Relaxed point defects in AgZn2InTe4 (I-42m)

Each is one defect in a periodic cell, named by the atoms that it adds and removes. Nearby atoms may have rearranged, and its site needn't be the most stable one. Unless it was free, the lattice is the bulk crystal's, which may come from another functional.

Sn in place of one Zn atom (Ag12In12SnTe48Zn23, charge +2), relaxed in r2SCAN:
96
Lattice="-9.4457 -9.4457 -6.2977 9.4457 -9.4457 -6.2977 6.2972 -6.2972 12.5955" pbc="T T T"
Te 1.647 -17.413 -11.017
Sn 0.003 -15.748 -9.45
Te 1.669 -14.11 -7.878
Ag 3.194 -15.796 -6.259
In 6.305 -12.621 -6.316
Ag 3.136 -9.456 -6.303
In -0.085 -12.529 -6.208
Te 4.707 -20.488 -4.63
Te 1.602 -17.297 -4.591
Te -1.609 -14.205 -4.59
Te 4.71 -14.182 -4.617
Te -4.696 -11.012 -4.634
Te 1.604 -10.997 -4.604
Te 7.895 -11.028 -4.628
Te -1.587 -7.895 -4.624
Te 4.689 -7.892 -4.613
Zn 6.234 -9.531 -3.235
Zn -3.12 -6.304 -3.151
Zn 3.169 -18.915 -3.141
Zn -0.008 -15.757 -3.114
Zn 6.303 -15.755 -3.148
Zn -3.168 -12.601 -3.114
Zn 3.141 -12.614 -3.135
Zn 9.436 -12.634 -3.144
Zn -6.222 -9.52 -3.073
Zn -0.012 -9.445 -3.138
Zn 3.109 -6.3 -3.143
Te 4.734 -17.34 -1.676
Te 1.554 -14.159 -1.672
Te 7.845 -14.164 -1.674
Te 11.038 -11.065 -1.686
Te -1.562 -11.041 -1.68
Te 4.735 -11.048 -1.67
Te -4.722 -7.857 -1.681
Te 1.551 -7.864 -1.674
Te 4.718 -4.755 -1.677
Te -1.545 -4.747 -1.686
Te 7.784 -7.947 -1.587
Ag 6.334 -18.866 -0.033
In 3.155 -15.74 0
In 9.459 -15.749 -0.024
Ag 0.001 -12.591 -0.005
Ag 6.293 -12.614 0
In -3.133 -9.453 0.009
In 3.138 -9.449 0.002
Ag -0.001 -6.3 -0.002
Ag 6.259 -6.264 0.032
In 3.135 -3.158 0.014
In 9.529 -9.533 0.088
Te 4.647 -20.385 1.579
Te 1.548 -17.334 1.665
Te 7.854 -17.326 1.669
Te -1.55 -14.155 1.665
Te 4.741 -14.158 1.68
Te 11.026 -14.164 1.672
Te 7.835 -11.062 1.69
Te 1.555 -11.042 1.675
Te 4.742 -7.867 1.676
Te -1.557 -7.849 1.673
Te 1.554 -4.751 1.681
Zn 9.512 -18.815 3.072
Zn 12.589 -15.77 3.102
Zn -0.004 -15.734 3.142
Zn 6.308 -15.726 3.144
Zn -3.131 -12.588 3.113
Zn 3.167 -12.577 3.134
Zn 0.022 -9.423 3.125
Zn 3.16 -6.291 3.148
Zn 3.061 -18.84 3.223
Zn 9.436 -12.625 3.154
Zn 6.296 -9.446 3.16
Te -1.573 -17.304 4.618
Te 4.705 -17.296 4.606
Te 11.013 -17.299 4.631
Te 1.616 -14.197 4.6
Te 7.883 -14.192 4.631
Te 14.203 -14.209 4.572
Te -1.594 -10.986 4.588
Te 4.711 -11.006 4.619
Te 10.986 -11.003 4.607
Te 1.604 -7.89 4.61
Te 7.887 -7.902 4.628
Te 4.703 -4.718 4.63
In 12.528 -12.699 6.196
In 0.078 -12.514 6.203
Ag 3.153 -15.736 6.3
In 6.294 -12.593 6.299
Ag 9.437 -9.462 6.299
Ag 3.158 -9.443 6.278
In 6.3 -6.304 6.299
Ag 3.154 -3.172 6.31
Te 1.609 -11.003 7.979
Te 7.883 -11.003 7.977
Te 4.712 -7.904 7.964
Zn 6.298 -9.444 9.444
Ag 6.26 -6.34 12.555

Sn in place of one Zn atom (Ag12In12SnTe48Zn23), relaxed in r2SCAN:
96
Lattice="-9.4457 -9.4457 -6.2977 9.4457 -9.4457 -6.2977 6.2972 -6.2972 12.5955" pbc="T T T"
Sn -0.034 -15.766 -9.487
Te 1.592 -20.481 -7.982
Te 1.79 -14.001 -7.809
Ag 3.148 -22.036 -6.289
In 6.299 -12.586 -6.304
In 0.006 -12.524 -6.259
Ag 3.148 -9.454 -6.28
Ag 3.199 -15.795 -6.24
Te -7.645 -8.139 -4.827
Te 4.7 -20.47 -4.617
Te 1.568 -17.321 -4.636
Te -1.551 -14.199 -4.628
Te 4.721 -14.163 -4.607
Te -4.628 -11.082 -4.635
Te 1.584 -10.961 -4.569
Te 7.877 -11.007 -4.607
Te -1.603 -7.892 -4.608
Te 4.708 -7.886 -4.609
Zn 3.14 -18.885 -3.155
Zn 6.309 -15.719 -3.161
Zn -6.188 -9.55 -3.151
Zn 3.144 -6.296 -3.15
Zn -0.006 -15.773 -3.143
Zn -3.111 -12.646 -3.14
Zn 3.098 -12.625 -3.143
Zn 9.441 -12.596 -3.139
Zn 6.209 -9.544 -3.148
Zn -0.007 -9.419 -3.117
Zn -3.159 -6.31 -3.134
Te 4.738 -23.585 -1.665
Te 4.731 -17.299 -1.718
Te 1.527 -14.178 -1.679
Te 7.864 -14.154 -1.676
Te 4.668 -11.102 -1.67
Te -1.561 -11.037 -1.673
Te -4.741 -7.874 -1.674
Te 1.559 -7.832 -1.661
Te -1.567 -4.746 -1.678
Te 4.724 -4.729 -1.686
Te 7.602 -8.076 -1.461
Ag 6.361 -18.819 -0.07
In 3.139 -15.751 -0.004
In 9.445 -15.74 0.011
Ag 0.001 -12.593 -0.002
Ag 6.29 -12.607 -0.018
In -3.145 -9.446 0.008
In 3.141 -9.443 -0.002
Ag -0.008 -6.287 0.007
In 3.137 -3.149 0.001
In 9.424 -9.536 0.053
Ag 6.214 -6.23 0.074
Te 4.502 -20.181 1.467
Te 1.462 -17.267 1.659
Te 7.862 -17.329 1.69
Te 4.754 -14.172 1.658
Te -1.596 -14.117 1.671
Te 11.033 -14.144 1.68
Te 7.814 -11.099 1.719
Te 1.558 -11.035 1.674
Te -1.555 -7.852 1.682
Te 4.699 -7.864 1.718
Te 1.551 -4.733 1.687
Zn -0.052 -15.694 3.143
Zn 12.625 -15.703 3.142
Zn 3.181 -12.588 3.111
Zn 0.007 -9.44 3.148
Zn 3.021 -18.793 3.15
Zn 9.519 -18.804 3.153
Zn 6.291 -15.754 3.155
Zn -3.154 -12.564 3.156
Zn 9.411 -12.633 3.16
Zn 6.279 -9.461 3.164
Zn 3.123 -6.299 3.174
Te 4.692 -17.308 4.609
Te 11.059 -17.234 4.628
Te 1.643 -14.189 4.557
Te 7.876 -14.222 4.639
Te -1.564 -11.011 4.632
Te 4.695 -11.014 4.631
Te 10.94 -10.995 4.564
Te 1.578 -7.89 4.638
Te 7.863 -7.891 4.616
Te 4.7 -4.708 4.626
In 0.093 -12.603 6.248
In 12.509 -12.568 6.249
Ag 3.15 -15.738 6.292
In 6.286 -12.615 6.297
Ag 9.418 -9.454 6.287
Ag 3.14 -9.447 6.306
In 6.285 -6.298 6.3
Te 1.592 -11.002 7.995
Te 7.877 -11.021 7.962
Te 4.7 -7.883 7.978
Zn 6.282 -9.469 9.427
Te 7.846 -7.887 10.882
Ag 6.232 -6.356 12.537

Sn in place of one Zn atom (Ag12In12SnTe48Zn23, charge +1, atomic moments summing to 0.7 μB), relaxed in r2SCAN:
96
Lattice="-9.4457 -9.4457 -6.2977 9.4457 -9.4457 -6.2977 6.2972 -6.2972 12.5955" pbc="T T T"
Te 1.722 -17.493 -11.065
Sn 0.001 -15.748 -9.449
Te 1.749 -14.031 -7.826
In 6.305 -12.608 -6.308
Ag 3.144 -9.454 -6.293
Ag 3.2 -15.795 -6.247
In -0.034 -12.52 -6.227
Te 4.707 -20.48 -4.622
Te 1.587 -17.31 -4.613
Te -1.578 -14.201 -4.613
Te 4.719 -14.172 -4.606
Te -4.663 -11.04 -4.635
Te 1.599 -10.972 -4.58
Te 7.891 -11.019 -4.619
Te -1.592 -7.892 -4.618
Te 4.7 -7.89 -4.611
Zn 6.31 -15.738 -3.15
Zn 6.225 -9.54 -3.197
Zn 3.157 -18.901 -3.145
Zn -0.004 -15.764 -3.13
Zn -3.136 -12.617 -3.129
Zn 3.126 -12.616 -3.133
Zn 9.443 -12.613 -3.141
Zn -6.207 -9.525 -3.111
Zn -0.005 -9.423 -3.125
Zn -3.135 -6.305 -3.144
Zn 3.132 -6.295 -3.146
Te 4.756 -23.614 -1.689
Te 4.736 -17.323 -1.692
Te 1.543 -14.167 -1.675
Te 7.859 -14.157 -1.672
Te 4.707 -11.071 -1.666
Te -1.556 -11.035 -1.677
Te 11.043 -11.048 -1.684
Te -4.727 -7.863 -1.676
Te 1.561 -7.843 -1.665
Te -1.552 -4.748 -1.681
Te 4.73 -4.741 -1.682
Te 7.696 -8.02 -1.533
Ag 6.346 -18.847 -0.04
In 3.15 -15.743 -0.003
In 9.457 -15.746 -0.006
Ag 0.002 -12.592 -0.003
Ag 6.294 -12.608 -0.005
In -3.135 -9.449 0.009
In 3.141 -9.445 0.002
Ag -0.001 -6.293 0.004
Ag 6.246 -6.256 0.046
In 3.143 -3.156 0.008
In 9.478 -9.531 0.067
Te 4.579 -20.294 1.532
Te 1.518 -17.306 1.662
Te 7.865 -17.328 1.683
Te 4.748 -14.163 1.671
Te 11.033 -14.154 1.679
Te -1.564 -14.142 1.672
Te 7.829 -11.075 1.704
Te 1.559 -11.039 1.674
Te 4.725 -7.866 1.695
Te -1.553 -7.849 1.678
Te 1.556 -4.741 1.684
Zn 9.524 -18.808 3.121
Zn -0.014 -15.721 3.145
Zn 6.306 -15.736 3.146
Zn 12.621 -15.727 3.127
Zn -3.134 -12.575 3.133
Zn 3.174 -12.58 3.125
Zn 0.019 -9.429 3.136
Zn 3.058 -18.818 3.188
Zn 9.429 -12.624 3.157
Zn 6.288 -9.454 3.162
Zn 3.147 -6.294 3.156
Te 4.707 -17.298 4.608
Te 11.047 -17.262 4.633
Te 1.631 -14.192 4.583
Te 7.884 -14.203 4.634
Te -1.575 -10.995 4.611
Te 4.705 -11.01 4.628
Te 10.967 -10.997 4.589
Te 1.598 -7.889 4.623
Te 7.879 -7.897 4.62
Te 4.707 -4.712 4.625
In 0.084 -12.559 6.229
In 12.521 -12.632 6.228
Ag 3.157 -15.737 6.294
In 6.295 -12.602 6.299
Ag 9.431 -9.456 6.295
Ag 3.151 -9.446 6.295
In 6.297 -6.301 6.299
Ag 3.155 -3.158 6.307
Te 1.601 -11.003 7.99
Te 7.883 -11.009 7.972
Te 4.71 -7.893 7.973
Zn 6.293 -9.454 9.442
Te 7.867 -7.872 10.902
Ag 6.254 -6.35 12.547
